Relaxed structures: C2/m Ni3Sn4(20-1) on P6/mmm LaCu2(10-11)

4 cells of Ni3Sn4(20-1) on 5 of LaCu2(10-11), with [010] along [1-10-1]; the film is strained by +3.6% and −0.7% in the plane and −0.6% along its normal. The learned potential PET-MAD placed the film on the substrate, for up to three pairs of terminations. DFT then relaxed up to 6 Å on each side of the interface, with the rest of the substrate held and the rest of the film rigid, and the same atoms of each slab alone.

The interface (50 Cu, 25 La, 36 Ni and 48 Sn atoms), relaxed in r2SCAN+rVV10:
159
Lattice="6.425 5.3449 0 -8.5666 10.6897 0 0 0 38.4" pbc="T T F"
Cu 2.134 2.304 7.016
Cu -4.29 7.649 7.016
Cu -0.007 7.649 7.016
Cu 4.276 7.649 7.016
Cu -2.149 12.994 7.016
La -0.005 0.132 7.139
La -2.147 5.477 7.139
La 2.136 5.477 7.139
La -4.289 10.821 7.139
La -0.005 10.821 7.139
Cu -0.007 3.255 7.636
Cu -6.432 8.6 7.636
Cu -2.149 8.6 7.636
Cu 2.134 8.6 7.636
Cu -4.291 13.944 7.636
Cu 0.002 5.208 9.222
Cu 4.285 5.208 9.222
Cu -6.423 10.553 9.222
Cu -2.14 10.553 9.222
Cu 2.143 10.553 9.222
La -2.142 2.937 9.854
La 2.141 2.937 9.854
La -4.284 8.282 9.854
La 0 8.282 9.854
La -2.142 13.626 9.854
Cu 0.001 0.725 10.154
Cu -2.14 6.07 10.154
Cu 2.143 6.07 10.154
Cu -4.282 11.415 10.154
Cu 0.001 11.415 10.154
Cu 0 2.439 11.977
Cu -2.142 7.784 11.977
Cu 2.142 7.784 11.977
Cu -4.283 13.129 11.977
Cu 0 13.129 11.977
La -4.283 5.541 12.423
La 0 5.541 12.423
La 4.283 5.541 12.423
La -6.425 10.886 12.423
La -2.142 10.886 12.423
Cu -2.142 3.297 12.868
Cu 2.142 3.297 12.868
Cu -4.283 8.642 12.868
Cu 0 8.642 12.868
Cu -2.142 13.987 12.868
Cu -4.31 10.488 14.495
Cu 0.007 10.451 14.548
Cu -2.116 5.108 14.618
Cu 2.146 5.137 14.603
Cu -2.09 15.82 14.582
La 2.162 8.163 14.989
La -6.413 8.2 15.083
La -4.332 13.598 15.072
La 0.047 2.915 15.193
La -2.118 8.163 15.158
Cu -2.141 11.352 15.33
Cu 4.363 6.039 15.447
Cu -4.32 5.993 15.498
Cu -6.417 11.436 15.532
Cu 0.012 5.994 15.63
Cu -2.247 12.992 17.14
Cu 4.371 7.632 17.339
Cu -4.372 7.641 17.442
La -4.194 10.683 17.423
La -0.071 10.637 17.641
Cu 2.163 2.248 17.723
La -2.381 5.438 17.688
La 2.457 5.375 17.73
Cu -0.161 7.457 17.682
La -8.443 10.697 17.714
Cu 1.957 8.493 17.827
Cu -0.22 13.476 18.318
Cu -4.239 13.736 18.419
Cu -2.306 8.602 18.524
Cu -0.075 2.934 18.598
Sn -2.406 12.247 19.687
Sn 0.1 5.568 19.78
Sn 3.457 8.198 19.802
Ni -4.145 7.53 19.916
Ni 1.878 3.505 19.985
Ni 5.06 6.242 19.987
Sn -5.752 9.701 19.98
Ni 0.79 8.096 20.129
Ni -0.925 10.074 20.142
Ni -5.083 12.182 20.244
Ni -1.867 14.773 20.362
Ni -2.431 5.368 20.453
Ni -3.371 10.035 20.797
Sn 1.466 10.6 20.821
Ni -0.72 3.381 20.949
Sn 4.194 4.013 20.919
Ni 2.449 6.033 20.862
Ni -0.206 12.691 20.872
Sn 0.944 1.294 20.973
Sn -1.772 7.817 20.99
Sn -4.644 8.231 22.431
Sn 1.263 4.288 22.452
Sn 4.406 6.911 22.471
Sn -1.48 10.953 22.478
Sn 1.314 7.451 22.656
Sn -4.523 11.426 22.677
Sn -1.316 14.056 22.749
Sn -1.835 4.696 22.812
Sn 1.618 10.418 23.933
Sn 1.079 1.056 23.974
Sn 4.296 3.743 23.973
Sn -1.589 7.738 24.004
Ni 0.106 5.654 24.39
Ni 3.286 8.302 24.392
Ni -5.781 9.659 24.356
Ni -2.6 12.325 24.394
Ni 1.774 3.536 24.768
Ni 4.987 6.209 24.768
Ni -4.115 7.545 24.768
Ni -0.903 10.217 24.768
Ni -2.426 5.447 25.174
Ni 0.786 8.119 25.174
Ni -5.103 12.128 25.174
Ni -1.891 14.8 25.174
Sn -0.737 3.327 25.501
Sn 2.476 5.999 25.501
Sn -3.414 10.008 25.501
Sn -0.202 12.68 25.501
Sn -0.478 6.363 26.793
Sn 2.735 9.036 26.793
Sn -6.367 10.372 26.793
Sn -3.155 13.044 26.793
Sn 2.347 2.8 27.088
Sn 5.56 5.472 27.088
Sn -3.542 6.808 27.088
Sn -0.33 9.481 27.088
Sn -0.623 3.161 28.539
Sn 2.589 5.834 28.539
Sn -3.3 9.842 28.539
Sn -0.088 12.515 28.539
Ni 1.072 1.06 28.667
Ni 4.285 3.733 28.667
Ni -1.605 7.742 28.667
Ni 1.608 10.414 28.667
Ni 0.046 5.659 29.151
Ni 3.258 8.332 29.151
Ni -5.844 9.668 29.151
Ni -2.631 12.34 29.151
Ni 1.774 3.524 29.494
Ni 4.987 6.196 29.494
Ni -4.115 7.532 29.494
Ni -0.903 10.205 29.494
Sn -2.463 5.458 29.886
Sn 0.75 8.13 29.886
Sn -5.14 12.139 29.886
Sn -1.927 14.811 29.886
Sn 0.525 1.758 31.229
Sn 3.737 4.431 31.229
Sn -2.152 8.439 31.229
Sn 1.06 11.112 31.229
Sn 0.643 4.884 31.48
Sn 3.856 7.557 31.48
Sn -5.247 8.893 31.48
Sn -2.034 11.566 31.48

The strained slab of C2/m Ni3Sn4(20-1) alone (36 Ni and 48 Sn atoms), relaxed in r2SCAN+rVV10:
84
Lattice="6.425 5.3449 0 -8.5666 10.6897 0 0 0 25.6" pbc="T T F"
Sn 0.18 5.544 6.958
Sn 3.393 8.216 6.958
Sn -5.709 9.553 6.958
Sn -2.497 12.225 6.958
Ni 1.764 3.555 7.409
Ni 4.975 6.226 7.409
Ni -4.126 7.563 7.409
Ni -0.914 10.235 7.409
Ni -2.37 5.398 7.559
Ni 0.842 8.071 7.559
Ni -5.048 12.079 7.56
Ni -1.835 14.752 7.559
Sn 0.954 1.246 7.75
Sn 4.167 3.917 7.757
Sn -1.723 7.926 7.753
Sn 1.49 10.599 7.751
Ni -0.761 3.378 8.037
Ni 2.451 6.05 8.037
Ni -3.438 10.059 8.037
Ni -0.226 12.731 8.037
Sn 1.232 4.25 9.68
Sn 4.446 6.923 9.68
Sn -4.657 8.258 9.68
Sn -1.444 10.931 9.68
Sn -1.869 4.73 9.916
Sn 1.344 7.402 9.917
Sn -4.546 11.41 9.917
Sn -1.333 14.084 9.917
Sn 1.093 1.045 11.113
Sn 4.306 3.717 11.112
Sn -1.584 7.726 11.113
Sn 1.628 10.398 11.113
Ni 0.101 5.621 11.581
Ni 3.314 8.293 11.581
Ni -5.788 9.629 11.581
Ni -2.576 12.302 11.581
Ni 1.781 3.522 11.962
Ni 4.994 6.195 11.962
Ni -4.108 7.531 11.962
Ni -0.896 10.203 11.962
Ni -2.419 5.433 12.368
Ni 0.793 8.105 12.368
Ni -5.096 12.114 12.368
Ni -1.884 14.786 12.368
Sn -0.73 3.312 12.695
Sn 2.483 5.985 12.695
Sn -3.407 9.993 12.695
Sn -0.194 12.666 12.695
Sn -0.471 6.349 13.987
Sn 2.742 9.022 13.987
Sn -6.36 10.358 13.987
Sn -3.148 13.03 13.987
Sn 2.354 2.785 14.282
Sn 5.567 5.458 14.282
Sn -3.535 6.794 14.282
Sn -0.323 9.466 14.282
Sn -0.616 3.147 15.733
Sn 2.596 5.82 15.733
Sn -3.293 9.828 15.733
Sn -0.081 12.501 15.733
Ni 1.079 1.046 15.861
Ni 4.292 3.719 15.861
Ni -1.598 7.727 15.861
Ni 1.615 10.4 15.861
Ni 0.053 5.645 16.345
Ni 3.265 8.317 16.345
Ni -5.837 9.654 16.345
Ni -2.624 12.326 16.345
Ni 1.782 3.51 16.688
Ni 4.994 6.182 16.688
Ni -4.108 7.518 16.688
Ni -0.896 10.191 16.688
Sn -2.456 5.443 17.08
Sn 0.757 8.116 17.08
Sn -5.133 12.124 17.08
Sn -1.92 14.797 17.08
Sn 0.532 1.744 18.422
Sn 3.744 4.416 18.422
Sn -2.145 8.425 18.422
Sn 1.067 11.097 18.422
Sn 0.65 4.87 18.674
Sn 3.863 7.543 18.674
Sn -5.239 8.879 18.674
Sn -2.027 11.551 18.674

The interface (50 Cu, 25 La, 36 Ni and 48 Sn atoms), relaxed in r2SCAN+rVV10:
159
Lattice="6.425 5.3449 0 -8.5666 10.6897 0 0 0 38.4" pbc="T T F"
Cu 2.134 2.304 6.775
Cu -4.29 7.649 6.775
Cu -0.007 7.649 6.775
Cu 4.276 7.649 6.775
Cu -2.149 12.994 6.775
La -0.005 0.132 6.897
La -2.147 5.477 6.897
La 2.136 5.477 6.897
La -4.289 10.821 6.897
La -0.005 10.821 6.897
Cu -0.007 3.255 7.394
Cu -6.432 8.6 7.394
Cu -2.149 8.6 7.394
Cu 2.134 8.6 7.394
Cu -4.291 13.944 7.394
Cu 0.002 5.208 8.981
Cu 4.285 5.208 8.981
Cu -6.423 10.553 8.981
Cu -2.14 10.553 8.981
Cu 2.143 10.553 8.981
La -2.142 2.937 9.613
La 2.141 2.937 9.613
La -4.284 8.282 9.613
La 0 8.282 9.613
La -2.142 13.626 9.613
Cu 0.001 0.725 9.913
Cu -2.14 6.07 9.913
Cu 2.143 6.07 9.913
Cu -4.282 11.415 9.913
Cu 0.001 11.415 9.913
Cu 0 2.439 11.736
Cu -2.142 7.784 11.736
Cu 2.142 7.784 11.736
Cu -4.283 13.129 11.736
Cu 0 13.129 11.736
La -4.283 5.541 12.181
La 0 5.541 12.181
La 4.283 5.541 12.181
La -6.425 10.886 12.181
La -2.142 10.886 12.181
Cu -2.142 3.297 12.627
Cu 2.142 3.297 12.627
Cu -4.283 8.642 12.627
Cu 0 8.642 12.627
Cu -2.142 13.987 12.627
Cu -4.27 10.493 14.339
Cu 2.115 5.031 14.43
Cu -0.001 10.32 14.468
Cu -2.139 4.768 14.642
La 0.152 2.606 14.75
La 2.041 8.062 14.712
Cu -2.114 15.476 14.701
La -6.233 8.113 14.773
La -2.193 8.089 14.776
La -4.453 13.567 14.917
Cu -2.053 11.493 15.077
Cu 4.256 5.994 15.269
Cu -4.272 5.826 15.367
Cu -0.038 5.58 15.562
Cu -6.393 11.05 15.686
Cu -2.19 2.812 16.552
Cu -1.992 13.493 16.59
Cu -0.026 7.751 16.718
Cu -4.295 7.81 17.072
Cu 2.125 2.414 17.31
La -3.725 10.901 17.279
Cu -0.055 3.64 17.541
La 0.085 10.775 17.623
La 2.215 5.469 17.651
La 6.158 5.632 17.71
La -2.357 5.772 17.717
Cu 2.059 8.584 17.909
Cu -6.287 8.986 17.87
Cu -2.083 8.611 17.979
Cu -4.376 13.732 18.595
Sn -2.097 2.938 19.096
Sn -1.844 13.083 19.098
Sn 0.053 7.466 19.222
Sn -6.027 11.306 19.224
Sn -4.809 7.465 19.839
Sn 0.921 3.205 20.051
Sn -1.941 9.959 20.169
Sn 4.128 5.622 20.334
Ni -0.786 5.17 20.485
Ni 2.307 7.801 20.62
Ni -6.685 9.198 20.607
Ni -3.66 11.949 20.592
Ni -2.329 7.335 20.801
Ni 0.63 9.758 20.799
Ni 0.351 0.694 20.882
Ni 3.368 3.221 20.983
Ni -0.728 12.032 21.253
Sn -3.248 4.876 21.406
Ni 1.755 5.335 21.42
Ni -4.139 9.441 21.434
Ni -1.395 2.653 21.471
Sn -2.63 14.228 21.705
Sn 0.059 7.348 21.947
Sn -5.818 11.477 21.953
Sn -0.243 4.399 23.008
Sn 3.087 7.161 23.021
Sn -6.033 8.397 22.999
Sn -2.776 11.17 22.998
Sn 0.272 10.646 23.233
Sn -0.269 1.301 23.325
Sn 2.846 4.019 23.347
Sn -2.984 8.011 23.264
Sn -3.234 4.972 24.651
Sn -0.021 7.644 24.651
Sn -5.911 11.653 24.651
Sn -2.699 14.325 24.651
Ni 0.967 3.085 24.978
Ni 4.18 5.757 24.978
Ni -4.922 7.093 24.978
Ni -1.71 9.766 24.978
Ni -0.724 5.178 25.384
Ni 2.489 7.851 25.384
Ni -6.613 9.187 25.384
Ni -3.401 11.86 25.384
Ni 0.265 0.595 25.791
Ni 3.477 3.268 25.791
Ni -2.412 7.276 25.791
Ni 0.8 9.949 25.791
Sn -1.425 2.716 26.117
Sn 1.788 5.388 26.117
Sn -4.102 9.397 26.117
Sn -0.889 12.069 26.117
Sn 1.535 2.345 27.416
Sn 4.748 5.018 27.416
Sn -4.355 6.354 27.416
Sn -1.142 9.026 27.416
Sn -1.286 5.903 27.699
Sn 1.927 8.575 27.699
Sn -7.175 9.911 27.699
Sn -3.963 12.584 27.699
Sn -1.501 2.83 29.131
Sn 1.712 5.502 29.131
Sn -4.178 9.511 29.131
Sn -0.965 12.183 29.131
Ni -3.24 4.988 29.266
Ni -0.028 7.661 29.266
Ni -5.917 11.669 29.266
Ni -2.705 14.342 29.266
Ni 1.006 3.055 29.783
Ni 4.219 5.728 29.783
Ni -4.883 7.064 29.783
Ni -1.671 9.737 29.783
Ni -0.704 5.168 30.078
Ni 2.509 7.84 30.078
Ni -6.593 9.176 30.078
Ni -3.381 11.849 30.078
Sn 0.331 0.543 30.467
Sn 3.543 3.216 30.467
Sn -2.346 7.225 30.467
Sn 0.866 9.897 30.467
Sn -2.507 4.082 31.691
Sn 0.706 6.755 31.691
Sn -5.184 10.763 31.691
Sn -1.971 13.436 31.691

The strained slab of C2/m Ni3Sn4(20-1) alone (36 Ni and 48 Sn atoms), relaxed in r2SCAN+rVV10:
84
Lattice="6.425 5.3449 0 -8.5666 10.6897 0 0 0 25.92" pbc="T T F"
Sn -2.277 3.719 6.654
Sn 0.936 6.391 6.654
Sn -4.954 10.4 6.654
Sn -1.742 13.073 6.654
Sn 0.868 3.143 7.89
Sn 4.081 5.815 7.89
Sn -5.021 7.151 7.89
Sn -1.809 9.824 7.89
Ni -0.774 5.188 8.242
Ni 2.438 7.86 8.242
Ni -6.664 9.196 8.242
Ni -3.451 11.869 8.242
Ni 0.208 0.611 8.546
Ni 3.42 3.284 8.546
Ni -2.469 7.292 8.546
Ni 0.743 9.965 8.546
Ni -1.43 2.67 9.035
Ni 1.783 5.343 9.035
Ni -4.107 9.351 9.035
Ni -0.894 12.024 9.034
Sn -3.178 4.841 9.243
Sn 0.034 7.513 9.242
Sn -5.855 11.522 9.242
Sn -2.643 14.195 9.243
Sn -0.176 4.439 10.631
Sn 3.037 7.112 10.631
Sn -6.065 8.448 10.631
Sn -2.853 11.12 10.631
Sn -0.322 1.32 10.917
Sn 2.891 3.992 10.917
Sn -2.999 8.001 10.917
Sn 0.214 10.674 10.917
Sn -3.246 4.955 12.228
Sn -0.034 7.628 12.228
Sn -5.923 11.636 12.228
Sn -2.711 14.309 12.228
Ni 0.955 3.068 12.555
Ni 4.168 5.741 12.555
Ni -4.934 7.077 12.555
Ni -1.722 9.749 12.555
Ni -0.736 5.162 12.961
Ni 2.477 7.834 12.961
Ni -6.625 9.171 12.961
Ni -3.413 11.843 12.961
Ni 0.252 0.579 13.367
Ni 3.465 3.251 13.367
Ni -2.425 7.26 13.367
Ni 0.788 9.932 13.367
Sn -1.437 2.699 13.694
Sn 1.776 5.372 13.694
Sn -4.114 9.38 13.694
Sn -0.901 12.053 13.694
Sn 1.523 2.329 14.993
Sn 4.735 5.001 14.993
Sn -4.367 6.338 14.993
Sn -1.154 9.01 14.993
Sn -1.298 5.886 15.276
Sn 1.915 8.558 15.276
Sn -7.187 9.895 15.276
Sn -3.975 12.567 15.276
Sn -1.513 2.813 16.707
Sn 1.7 5.485 16.707
Sn -4.19 9.494 16.707
Sn -0.977 12.167 16.707
Ni -3.252 4.972 16.843
Ni -0.04 7.644 16.843
Ni -5.93 11.653 16.843
Ni -2.717 14.325 16.843
Ni 0.994 3.039 17.36
Ni 4.206 5.711 17.36
Ni -4.896 7.048 17.36
Ni -1.683 9.72 17.36
Ni -0.716 5.151 17.655
Ni 2.497 7.823 17.655
Ni -6.606 9.16 17.655
Ni -3.393 11.832 17.655
Sn 0.319 0.527 18.044
Sn 3.531 3.199 18.044
Sn -2.358 7.208 18.044
Sn 0.854 9.88 18.044
Sn -2.519 4.066 19.268
Sn 0.694 6.738 19.268
Sn -5.196 10.747 19.268
Sn -1.983 13.419 19.268

The interface (50 Cu, 25 La, 36 Ni and 48 Sn atoms), relaxed in r2SCAN+rVV10:
159
Lattice="6.425 5.3449 0 -8.5666 10.6897 0 0 0 38.4" pbc="T T F"
Cu 2.134 2.304 6.929
Cu -4.29 7.649 6.929
Cu -0.007 7.649 6.929
Cu 4.276 7.649 6.929
Cu -2.149 12.994 6.929
La -0.005 0.132 7.052
La -2.147 5.477 7.052
La 2.136 5.477 7.052
La -4.289 10.821 7.052
La -0.005 10.821 7.052
Cu -0.007 3.255 7.549
Cu -6.432 8.6 7.549
Cu -2.149 8.6 7.549
Cu 2.134 8.6 7.549
Cu -4.291 13.944 7.549
Cu 0.002 5.208 9.135
Cu 4.285 5.208 9.135
Cu -6.423 10.553 9.135
Cu -2.14 10.553 9.135
Cu 2.143 10.553 9.135
La -2.142 2.937 9.768
La 2.141 2.937 9.768
La -4.284 8.282 9.768
La 0 8.282 9.768
La -2.142 13.626 9.768
Cu 0.001 0.725 10.068
Cu -2.14 6.07 10.068
Cu 2.143 6.07 10.068
Cu -4.282 11.415 10.068
Cu 0.001 11.415 10.068
Cu 0 2.439 11.891
Cu -2.142 7.784 11.891
Cu 2.142 7.784 11.891
Cu -4.283 13.129 11.891
Cu 0 13.129 11.891
La -4.283 5.541 12.336
La 0 5.541 12.336
La 4.283 5.541 12.336
La -6.425 10.886 12.336
La -2.142 10.886 12.336
Cu -2.142 3.297 12.781
Cu 2.142 3.297 12.781
Cu -4.283 8.642 12.781
Cu 0 8.642 12.781
Cu -2.142 13.987 12.781
Cu -2.124 5.156 14.432
Cu -4.264 10.484 14.432
Cu 2.139 5.071 14.507
Cu 0.039 10.4 14.636
Cu -2.181 15.685 14.605
La 0.034 2.744 14.938
La -6.398 8.152 14.996
La -2.132 8.239 15.002
La 2.177 8.224 14.979
La -4.372 13.501 15.049
Cu 0.066 6.062 15.325
Cu 4.23 5.934 15.412
Cu -2.072 11.425 15.383
Cu -4.269 6 15.527
Cu -6.47 11.109 15.584
Cu 0.051 7.81 17.149
Cu 4.222 7.661 17.193
Cu -2.211 13.114 17.215
Cu 2.195 2.062 17.45
La -1.906 5.539 17.354
La -4.019 10.616 17.359
Cu -4.229 7.659 17.471
La 2.095 5.251 17.658
La 6.166 5.506 17.74
Cu 0.014 3.11 17.868
Cu -6.529 8.98 17.948
La 0.095 10.855 17.871
Cu 2.177 8.501 18.165
Cu -2.047 8.426 18.534
Cu -4.426 13.637 18.566
Sn 0.242 7.425 19.739
Sn -5.87 11.328 19.792
Sn -2.082 13.747 19.789
Sn -3.193 4.633 20.006
Sn 3.638 6.917 19.989
Sn -5.31 8.085 20.018
Sn 0.024 4.284 20.127
Sn -2.418 10.726 20.145
Sn 3.15 3.829 21.055
Sn -0.048 1.15 21.261
Sn -2.638 7.759 21.355
Sn 0.478 10.457 21.366
Ni 1.496 5.954 21.594
Ni -4.451 9.992 21.651
Ni -1.785 3.296 21.766
Ni -1.172 12.534 21.78
Ni -2.894 14.697 22.046
Ni -0.183 7.991 22.172
Ni -6.146 12.054 22.154
Ni -3.45 5.372 22.308
Ni 0.795 3.436 22.482
Ni 4.003 6.087 22.504
Ni -5.063 7.463 22.545
Ni -1.918 10.094 22.586
Sn 2.299 8.196 22.826
Sn -6.804 9.544 22.774
Sn -3.632 12.266 22.777
Sn -0.887 5.551 22.863
Sn 2.073 5.164 24.105
Sn -3.846 9.225 24.143
Sn -1.154 2.496 24.15
Sn -0.641 11.86 24.175
Sn 5.112 4.75 24.441
Sn 1.889 2.104 24.48
Sn -0.789 8.766 24.493
Sn -4.028 6.146 24.552
Sn -1.015 5.706 25.76
Sn 2.198 8.378 25.76
Sn -6.904 9.715 25.76
Sn -3.692 12.387 25.76
Ni -0.026 1.146 26.086
Ni 3.187 3.819 26.086
Ni -2.703 7.827 26.086
Ni 0.509 10.5 26.086
Ni -1.717 3.24 26.493
Ni 1.496 5.912 26.493
Ni -4.394 9.921 26.493
Ni -1.181 12.594 26.493
Ni -3.406 5.338 26.899
Ni -0.193 8.01 26.899
Ni -6.083 12.019 26.899
Ni -2.87 14.691 26.899
Sn 0.794 3.454 27.316
Sn 4.006 6.127 27.316
Sn -5.096 7.463 27.316
Sn -1.883 10.135 27.316
Sn 0.518 0.437 28.539
Sn 3.731 3.109 28.539
Sn -2.159 7.118 28.539
Sn 1.054 9.79 28.539
Sn -2.281 3.981 28.764
Sn 0.932 6.654 28.764
Sn -4.958 10.662 28.764
Sn -1.745 13.335 28.764
Ni -1.024 5.735 30.41
Ni 2.189 8.408 30.41
Ni -6.913 9.744 30.41
Ni -3.701 12.416 30.41
Sn 0.703 3.6 30.5
Sn 3.915 6.272 30.5
Sn -5.187 7.609 30.5
Sn -1.975 10.281 30.5
Ni 0.039 1.1 30.906
Ni 3.251 3.772 30.906
Ni -2.638 7.781 30.906
Ni 0.574 10.453 30.906
Ni -1.697 3.23 31.007
Ni 1.515 5.902 31.007
Ni -4.374 9.911 31.007
Ni -1.162 12.583 31.007
Sn -3.292 5.232 31.536
Sn -0.079 7.904 31.536
Sn -5.969 11.913 31.536
Sn -2.756 14.585 31.536

The strained slab of C2/m Ni3Sn4(20-1) alone (36 Ni and 48 Sn atoms), relaxed in r2SCAN+rVV10:
84
Lattice="6.425 5.3449 0 -8.5666 10.6897 0 0 0 25.6" pbc="T T F"
Sn -2.936 4.671 6.876
Sn 0.282 7.349 6.876
Sn -5.623 11.345 6.876
Sn -2.386 14.037 6.876
Sn 0.226 4.167 7.108
Sn 3.44 6.837 7.107
Sn -5.66 8.169 7.106
Sn -2.454 10.852 7.11
Sn -0.101 1.185 8.474
Sn 3.111 3.858 8.475
Sn -2.778 7.867 8.476
Sn 0.434 10.539 8.474
Ni -1.754 3.279 8.839
Ni 1.457 5.952 8.84
Ni -4.431 9.961 8.839
Ni -1.22 12.633 8.84
Ni -3.492 5.418 9.253
Ni -0.28 8.09 9.253
Ni -6.169 12.099 9.253
Ni -2.957 14.771 9.254
Ni 0.758 3.467 9.713
Ni 3.971 6.139 9.713
Ni -5.131 7.476 9.714
Ni -1.918 10.148 9.712
Sn -0.932 5.574 9.807
Sn 2.281 8.247 9.806
Sn -6.821 9.583 9.805
Sn -3.609 12.256 9.808
Sn -1.188 2.546 11.297
Sn 2.025 5.218 11.297
Sn -3.865 9.227 11.297
Sn -0.652 11.899 11.297
Sn 1.87 2.105 11.618
Sn 5.083 4.778 11.618
Sn -4.019 6.114 11.618
Sn -0.807 8.786 11.618
Sn -1.042 5.724 12.895
Sn 2.171 8.397 12.895
Sn -6.931 9.733 12.895
Sn -3.719 12.405 12.895
Ni -0.053 1.164 13.221
Ni 3.16 3.837 13.221
Ni -2.73 7.845 13.221
Ni 0.483 10.518 13.221
Ni -1.744 3.258 13.628
Ni 1.469 5.931 13.628
Ni -4.421 9.939 13.628
Ni -1.208 12.612 13.628
Ni -3.433 5.356 14.034
Ni -0.22 8.029 14.034
Ni -6.109 12.037 14.034
Ni -2.897 14.71 14.034
Sn 0.767 3.472 14.451
Sn 3.98 6.145 14.451
Sn -5.122 7.481 14.451
Sn -1.91 10.153 14.451
Sn 0.491 0.455 15.674
Sn 3.704 3.128 15.674
Sn -2.186 7.136 15.674
Sn 1.027 9.809 15.674
Sn -2.308 3.999 15.899
Sn 0.905 6.672 15.899
Sn -4.985 10.68 15.899
Sn -1.772 13.353 15.899
Ni -1.051 5.753 17.545
Ni 2.162 8.426 17.545
Ni -6.94 9.762 17.545
Ni -3.728 12.434 17.545
Sn 0.676 3.618 17.634
Sn 3.888 6.29 17.634
Sn -5.214 7.627 17.634
Sn -2.001 10.299 17.634
Ni 0.012 1.118 18.041
Ni 3.225 3.79 18.041
Ni -2.665 7.799 18.041
Ni 0.547 10.471 18.041
Ni -1.724 3.248 18.142
Ni 1.488 5.92 18.142
Ni -4.401 9.929 18.142
Ni -1.189 12.601 18.142
Sn -3.318 5.25 18.671
Sn -0.106 7.922 18.671
Sn -5.996 11.931 18.671
Sn -2.783 14.603 18.671
